Relaxed structures: I4/mmm MoSi2(001) on R-3m AgScO2(01-12)

2 cells of MoSi2(001) on 1 of AgScO2(01-12), with [100] along [2-1-10]; the film is strained by +1.0% and +0.1% in the plane and +0.1% along its normal. The learned potential PET-MAD placed the film on the substrate, for up to three pairs of terminations. DFT then relaxed up to 6 Å on each side of the interface, with the rest of the substrate held and the rest of the film rigid, and the same atoms of each slab alone.

The strained slab of I4/mmm MoSi2(001) alone (6 Mo and 12 Si atoms), relaxed in r2SCAN+rVV10:
18
Lattice="3.1994 0 0 0 6.4604 0 0 0 24" pbc="T T F"
Si 3.197 1.4 6.945
Si 3.197 4.63 6.945
Mo 1.598 3.015 8.123
Mo 1.598 6.245 8.123
Si 3.197 1.4 9.413
Si 3.197 4.63 9.413
Si 1.598 3.015 10.705
Si 1.598 6.245 10.705
Mo 3.198 1.4 12.003
Mo 3.198 4.63 12.003
Si 1.598 3.015 13.271
Si 1.598 6.245 13.271
Si 3.198 1.398 14.572
Si 3.198 4.629 14.572
Mo 1.598 3.013 15.829
Mo 1.598 6.243 15.829
Si 0.001 1.396 17.061
Si 0.001 4.627 17.061
